Relaxed structures from a DFT study of NO adsorbed on Si-terminated PtSi(011) (axes b < a < c)

They can include metastable forms and reference structures, such as a clean host or a free molecule. Learned potentials proposed many of the starting structures, and made any amorphous part.

A slab (NOPt48Si48), relaxed in rev-vdW-DF2 with the first 48 atoms held:
98
Lattice="13.2958 0 0 -5.9615 11.8844 0 0 0 22.5" pbc="T T F"
Si 6.135 1.099 6
Si 12.101 1.52 6
Si 1.321 4.07 6
Si 7.286 4.491 6
Si -3.494 7.041 6
Si 2.472 7.462 6
Si 4.988 10.012 6
Si -2.342 10.433 6
Pt 3.877 0.831 6.859
Pt 8.06 2.352 6.859
Pt -0.938 3.802 6.859
Pt 3.245 5.323 6.859
Pt 7.544 6.773 6.859
Pt -1.569 8.294 6.859
Pt 2.729 9.744 6.859
Pt 6.912 11.265 6.859
Pt 10.164 0.376 7.21
Pt 1.167 1.826 7.21
Pt 5.35 3.347 7.21
Pt 9.648 4.797 7.21
Pt 0.535 6.318 7.21
Pt 4.834 7.768 7.21
Pt -4.279 9.289 7.21
Pt 0.019 10.739 7.21
Si 7.906 0.108 8.069
Si 10.422 2.658 8.069
Si 3.091 3.079 8.069
Si 5.607 5.629 8.069
Si -1.723 6.051 8.069
Si 0.793 8.601 8.069
Si 6.758 9.022 8.069
Si -4.021 11.572 8.069
Si 4.608 0.151 9.099
Si 7.124 2.701 9.099
Si -0.206 3.122 9.099
Si 2.31 5.672 9.099
Si 8.275 6.093 9.099
Si -2.505 8.643 9.099
Si 3.461 9.065 9.099
Si 5.977 11.615 9.099
Pt 0.567 0.984 9.958
Pt 4.866 2.433 9.958
Pt 9.049 3.955 9.958
Pt 0.051 5.405 9.958
Pt 4.234 6.926 9.958
Pt 8.533 8.376 9.958
Pt -0.58 9.897 9.958
Pt 3.719 11.347 9.958
Pt 6.952 0.445 10.244
Pt 11.192 1.974 10.251
Pt 2.135 3.443 10.268
Pt 6.355 4.945 10.26
Pt -2.686 6.404 10.287
Pt 1.545 7.91 10.262
Pt 5.798 9.38 10.26
Pt -3.267 10.884 10.265
Si 8.917 1.671 11.019
Si 2.837 1.302 11.122
Si -1.967 4.275 11.135
Si 4.118 4.621 11.119
Si 6.513 7.242 11.128
Si -0.688 7.58 11.131
Si 7.8 10.542 11.112
Si 1.718 10.193 11.166
Si -0.399 1.227 12.27
Si 5.484 1.631 12.258
Si 8.016 4.186 12.286
Si 0.716 4.644 12.287
Si 3.216 7.215 12.313
Si 9.213 7.541 12.304
Si -1.592 10.113 12.296
Si 4.401 10.526 12.284
Pt 10.567 0.958 12.902
Pt 5.683 3.96 13.023
Pt -3.906 9.871 13.039
Pt 0.392 11.292 13.018
Pt 7.774 1.877 13.058
Pt 1.536 2.446 13.056
Pt 0.917 6.955 13.061
Pt 5.222 8.364 13.062
Pt 3.561 0.413 13.198
Pt -1.213 3.423 13.219
Pt 3.004 4.895 13.199
Pt 9.986 5.311 13.157
Pt 7.245 6.362 13.211
Pt -1.808 7.802 13.217
Pt 6.713 10.807 13.191
Pt 2.474 9.411 13.32
Si 3.803 2.716 14.141
Si 9.796 2.961 14.069
Si 0.141 9.094 14.138
Si 1.298 0.169 14.171
Si -0.976 5.688 14.186
Si 4.956 6.107 14.161
Si 7.501 8.653 14.17
Si 2.788 11.832 14.246
N 8.209 1.346 15.296
O 9.213 2.376 15.559

A slab (NOPt48Si48), relaxed in rev-vdW-DF2 with the first 48 atoms held:
98
Lattice="13.2958 0 0 -5.9615 11.8844 0 0 0 22.5" pbc="T T F"
Si 6.135 1.099 6
Si 12.101 1.52 6
Si 1.321 4.07 6
Si 7.286 4.491 6
Si -3.494 7.041 6
Si 2.472 7.462 6
Si 4.988 10.012 6
Si -2.342 10.433 6
Pt 3.877 0.831 6.859
Pt 8.06 2.352 6.859
Pt -0.938 3.802 6.859
Pt 3.245 5.323 6.859
Pt 7.544 6.773 6.859
Pt -1.569 8.294 6.859
Pt 2.729 9.744 6.859
Pt 6.912 11.265 6.859
Pt 10.164 0.376 7.21
Pt 1.167 1.826 7.21
Pt 5.35 3.347 7.21
Pt 9.648 4.797 7.21
Pt 0.535 6.318 7.21
Pt 4.834 7.768 7.21
Pt -4.279 9.289 7.21
Pt 0.019 10.739 7.21
Si 7.906 0.108 8.069
Si 10.422 2.658 8.069
Si 3.091 3.079 8.069
Si 5.607 5.629 8.069
Si -1.723 6.051 8.069
Si 0.793 8.601 8.069
Si 6.758 9.022 8.069
Si -4.021 11.572 8.069
Si 4.608 0.151 9.099
Si 7.124 2.701 9.099
Si -0.206 3.122 9.099
Si 2.31 5.672 9.099
Si 8.275 6.093 9.099
Si -2.505 8.643 9.099
Si 3.461 9.065 9.099
Si 5.977 11.615 9.099
Pt 0.567 0.984 9.958
Pt 4.866 2.433 9.958
Pt 9.049 3.955 9.958
Pt 0.051 5.405 9.958
Pt 4.234 6.926 9.958
Pt 8.533 8.376 9.958
Pt -0.58 9.897 9.958
Pt 3.719 11.347 9.958
Pt 1.521 7.899 10.244
Pt 6.948 0.49 10.252
Pt 11.169 1.956 10.287
Pt 2.138 3.446 10.265
Pt 6.361 4.939 10.268
Pt -2.678 6.413 10.262
Pt 5.811 9.383 10.26
Pt -3.271 10.873 10.26
Si 1.736 10.205 11.019
Si 2.832 1.3 11.111
Si 8.944 1.644 11.135
Si -1.971 4.269 11.131
Si 4.133 4.605 11.122
Si 6.525 7.238 11.119
Si 7.793 10.554 11.127
Si -0.715 7.591 11.166
Si -0.484 1.218 12.304
Si 5.517 1.679 12.27
Si 8.071 4.208 12.287
Si 0.699 4.598 12.296
Si 3.24 7.119 12.257
Si 9.248 7.595 12.312
Si -1.62 10.138 12.283
Si 4.388 10.527 12.286
Pt 0.36 11.36 12.902
Pt 1.52 2.42 13.039
Pt 0.862 6.9 13.019
Pt 5.233 8.34 13.023
Pt 5.739 3.955 13.057
Pt 10.046 5.423 13.061
Pt 2.433 9.276 13.058
Pt -3.92 9.903 13.062
Pt 3.557 0.447 13.191
Pt 10.471 0.908 13.157
Pt 7.844 1.936 13.219
Pt -1.27 3.368 13.217
Pt 3.014 4.854 13.198
Pt 7.27 6.366 13.199
Pt 6.679 10.814 13.211
Pt -1.753 7.916 13.319
Si -0.99 5.689 14.138
Si 4.964 6.103 14.141
Si 2.494 11.57 14.07
Si 1.278 0.186 14.169
Si 3.811 2.721 14.171
Si 9.762 3.163 14.186
Si 7.477 8.654 14.161
Si 0.273 9.282 14.247
N 1.766 9.425 15.295
O 2.235 10.785 15.561

A slab (NOPt48Si48), relaxed in rev-vdW-DF2 with the first 48 atoms held:
98
Lattice="13.2958 0 0 -5.9615 11.8844 0 0 0 22.5" pbc="T T F"
Si 6.135 1.099 6
Si 12.101 1.52 6
Si 1.321 4.07 6
Si 7.286 4.491 6
Si -3.494 7.041 6
Si 2.472 7.462 6
Si 4.988 10.012 6
Si -2.342 10.433 6
Pt 3.877 0.831 6.859
Pt 8.06 2.352 6.859
Pt -0.938 3.802 6.859
Pt 3.245 5.323 6.859
Pt 7.544 6.773 6.859
Pt -1.569 8.294 6.859
Pt 2.729 9.744 6.859
Pt 6.912 11.265 6.859
Pt 10.164 0.376 7.21
Pt 1.167 1.826 7.21
Pt 5.35 3.347 7.21
Pt 9.648 4.797 7.21
Pt 0.535 6.318 7.21
Pt 4.834 7.768 7.21
Pt -4.279 9.289 7.21
Pt 0.019 10.739 7.21
Si 7.906 0.108 8.069
Si 10.422 2.658 8.069
Si 3.091 3.079 8.069
Si 5.607 5.629 8.069
Si -1.723 6.051 8.069
Si 0.793 8.601 8.069
Si 6.758 9.022 8.069
Si -4.021 11.572 8.069
Si 4.608 0.151 9.099
Si 7.124 2.701 9.099
Si -0.206 3.122 9.099
Si 2.31 5.672 9.099
Si 8.275 6.093 9.099
Si -2.505 8.643 9.099
Si 3.461 9.065 9.099
Si 5.977 11.615 9.099
Pt 0.567 0.984 9.958
Pt 4.866 2.433 9.958
Pt 9.049 3.955 9.958
Pt 0.051 5.405 9.958
Pt 4.234 6.926 9.958
Pt 8.533 8.376 9.958
Pt -0.58 9.897 9.958
Pt 3.719 11.347 9.958
Pt 11.145 1.952 10.236
Pt -2.672 6.437 10.23
Pt 6.953 0.475 10.268
Pt 2.147 3.441 10.258
Pt 6.356 4.929 10.258
Pt 1.539 7.901 10.293
Pt 5.803 9.389 10.264
Pt -3.27 10.877 10.267
Si -1.925 4.26 11.048
Si 2.863 1.293 11.112
Si 4.127 4.612 11.128
Si 6.495 7.242 11.108
Si -0.684 7.576 11.147
Si 1.694 10.214 11.129
Si 7.796 10.549 11.122
Si 8.923 1.638 11.168
Si -0.431 1.18 12.271
Si 5.575 1.656 12.308
Si 8.001 4.211 12.294
Si 0.729 4.6 12.276
Si 3.169 7.16 12.307
Si 9.176 7.621 12.264
Si -1.564 10.141 12.287
Si 4.354 10.558 12.296
Pt 10.008 5.423 12.846
Pt 1.585 2.392 12.997
Pt 5.171 8.372 13.032
Pt 10.502 0.967 13.097
Pt -1.173 3.316 13.092
Pt 5.706 3.958 13.071
Pt -3.897 9.896 13.061
Pt 0.413 11.368 13.058
Pt 3.607 0.417 13.195
Pt 3.013 4.874 13.213
Pt 7.206 6.393 13.189
Pt 0.829 6.831 13.201
Pt -1.79 7.874 13.232
Pt 2.383 9.307 13.216
Pt 6.674 10.804 13.199
Pt 7.887 1.976 13.325
Si 1.302 0.165 14.139
Si 9.922 3.278 14.117
Si 3.806 2.707 14.165
Si -1.217 5.638 14.156
Si 4.934 6.136 14.168
Si 7.465 8.665 14.155
Si 0.128 9.112 14.189
Si 2.66 11.618 14.158
N -1.319 4.175 15.243
O 10.573 3.864 15.593

A slab (NOPt48Si48), relaxed in rev-vdW-DF2 with the first 48 atoms held:
98
Lattice="13.2958 0 0 -5.9615 11.8844 0 0 0 22.5" pbc="T T F"
Si 6.135 1.099 6
Si 12.101 1.52 6
Si 1.321 4.07 6
Si 7.286 4.491 6
Si -3.494 7.041 6
Si 2.472 7.462 6
Si 4.988 10.012 6
Si -2.342 10.433 6
Pt 3.877 0.831 6.859
Pt 8.06 2.352 6.859
Pt -0.938 3.802 6.859
Pt 3.245 5.323 6.859
Pt 7.544 6.773 6.859
Pt -1.569 8.294 6.859
Pt 2.729 9.744 6.859
Pt 6.912 11.265 6.859
Pt 10.164 0.376 7.21
Pt 1.167 1.826 7.21
Pt 5.35 3.347 7.21
Pt 9.648 4.797 7.21
Pt 0.535 6.318 7.21
Pt 4.834 7.768 7.21
Pt -4.279 9.289 7.21
Pt 0.019 10.739 7.21
Si 7.906 0.108 8.069
Si 10.422 2.658 8.069
Si 3.091 3.079 8.069
Si 5.607 5.629 8.069
Si -1.723 6.051 8.069
Si 0.793 8.601 8.069
Si 6.758 9.022 8.069
Si -4.021 11.572 8.069
Si 4.608 0.151 9.099
Si 7.124 2.701 9.099
Si -0.206 3.122 9.099
Si 2.31 5.672 9.099
Si 8.275 6.093 9.099
Si -2.505 8.643 9.099
Si 3.461 9.065 9.099
Si 5.977 11.615 9.099
Pt 0.567 0.984 9.958
Pt 4.866 2.433 9.958
Pt 9.049 3.955 9.958
Pt 0.051 5.405 9.958
Pt 4.234 6.926 9.958
Pt 8.533 8.376 9.958
Pt -0.58 9.897 9.958
Pt 3.719 11.347 9.958
Pt 11.15 1.94 10.247
Pt -2.679 6.453 10.216
Pt 6.958 0.478 10.28
Pt 2.147 3.44 10.261
Pt 6.356 4.931 10.263
Pt 1.539 7.897 10.301
Pt 5.803 9.389 10.266
Pt -3.271 10.877 10.264
Si -1.938 4.271 10.968
Si 2.862 1.292 11.11
Si 4.125 4.611 11.13
Si 6.496 7.242 11.113
Si -0.681 7.575 11.15
Si 1.696 10.215 11.132
Si 7.797 10.544 11.126
Si 8.936 1.629 11.186
Si -0.434 1.152 12.271
Si 5.577 1.642 12.309
Si 7.987 4.179 12.303
Si 0.726 4.602 12.282
Si 3.163 7.157 12.319
Si 9.181 7.597 12.26
Si -1.56 10.13 12.297
Si 4.361 10.565 12.307
Pt 10.009 5.371 12.782
Pt 1.56 2.393 13.008
Pt -1.206 3.328 12.97
Pt 5.178 8.364 13.031
Pt 10.505 0.967 13.136
Pt 5.697 3.945 13.076
Pt -3.895 9.876 13.051
Pt 0.418 11.36 13.076
Pt 3.597 0.406 13.188
Pt 3.01 4.867 13.215
Pt 7.219 6.372 13.187
Pt 0.829 6.82 13.231
Pt -1.791 7.832 13.227
Pt 2.396 9.311 13.215
Pt 6.681 10.788 13.212
Pt 7.89 1.964 13.334
Si 1.308 0.151 14.144
Si 3.79 2.691 14.16
Si 9.962 3.287 14.151
Si -1.268 5.57 14.19
Si 4.939 6.13 14.169
Si 7.471 8.643 14.16
Si 0.126 9.083 14.171
Si 2.662 11.611 14.195
O 10.447 3.953 15.695
N -1.778 4.872 15.713

A slab (NOPt48Si48), relaxed in rev-vdW-DF2 with the first 48 atoms held:
98
Lattice="13.2958 0 0 -5.9615 11.8844 0 0 0 22.5" pbc="T T F"
Si 6.135 1.099 6
Si 12.101 1.52 6
Si 1.321 4.07 6
Si 7.286 4.491 6
Si -3.494 7.041 6
Si 2.472 7.462 6
Si 4.988 10.012 6
Si -2.342 10.433 6
Pt 3.877 0.831 6.859
Pt 8.06 2.352 6.859
Pt -0.938 3.802 6.859
Pt 3.245 5.323 6.859
Pt 7.544 6.773 6.859
Pt -1.569 8.294 6.859
Pt 2.729 9.744 6.859
Pt 6.912 11.265 6.859
Pt 10.164 0.376 7.21
Pt 1.167 1.826 7.21
Pt 5.35 3.347 7.21
Pt 9.648 4.797 7.21
Pt 0.535 6.318 7.21
Pt 4.834 7.768 7.21
Pt -4.279 9.289 7.21
Pt 0.019 10.739 7.21
Si 7.906 0.108 8.069
Si 10.422 2.658 8.069
Si 3.091 3.079 8.069
Si 5.607 5.629 8.069
Si -1.723 6.051 8.069
Si 0.793 8.601 8.069
Si 6.758 9.022 8.069
Si -4.021 11.572 8.069
Si 4.608 0.151 9.099
Si 7.124 2.701 9.099
Si -0.206 3.122 9.099
Si 2.31 5.672 9.099
Si 8.275 6.093 9.099
Si -2.505 8.643 9.099
Si 3.461 9.065 9.099
Si 5.977 11.615 9.099
Pt 0.567 0.984 9.958
Pt 4.866 2.433 9.958
Pt 9.049 3.955 9.958
Pt 0.051 5.405 9.958
Pt 4.234 6.926 9.958
Pt 8.533 8.376 9.958
Pt -0.58 9.897 9.958
Pt 3.719 11.347 9.958
Pt -2.669 6.399 10.233
Pt 6.96 0.473 10.274
Pt 11.172 1.954 10.273
Pt 2.137 3.442 10.268
Pt 6.363 4.941 10.258
Pt 1.54 7.909 10.263
Pt 5.798 9.379 10.253
Pt -3.266 10.885 10.27
Si 2.846 1.304 11.129
Si 8.926 1.701 11.103
Si 4.127 4.618 11.116
Si 6.505 7.239 11.116
Si -0.699 7.585 11.117
Si 1.702 10.204 11.11
Si 7.798 10.55 11.107
Si -1.997 4.265 11.174
Si -0.394 1.252 12.26
Si 5.519 1.655 12.278
Si 0.67 4.606 12.316
Si 3.219 7.176 12.29
Si 9.182 7.637 12.289
Si -1.577 10.165 12.281
Si 4.412 10.528 12.27
Si 8.088 4.212 12.372
Pt 10.629 0.964 12.935
Pt 5.707 3.973 13.025
Pt 10.001 5.518 12.993
Pt 0.896 6.93 13.04
Pt 5.198 8.367 13.046
Pt 1.54 2.446 13.055
Pt -3.89 9.914 13.067
Pt 0.387 11.348 13.076
Pt 3.586 0.449 13.216
Pt 7.821 1.944 13.179
Pt 2.999 4.886 13.19
Pt 7.22 6.392 13.204
Pt -1.779 7.91 13.212
Pt 2.426 9.376 13.229
Pt 6.726 10.796 13.185
Pt -1.321 3.446 13.29
Si 2.643 11.697 14.035
Si -1.077 5.718 14.097
Si 1.292 0.197 14.159
Si 3.827 2.745 14.156
Si 4.945 6.113 14.168
Si 7.483 8.662 14.173
Si 0.148 9.102 14.161
Si 9.834 2.673 14.527
N 10.412 1.068 15.195
O 9.378 0.103 15.511
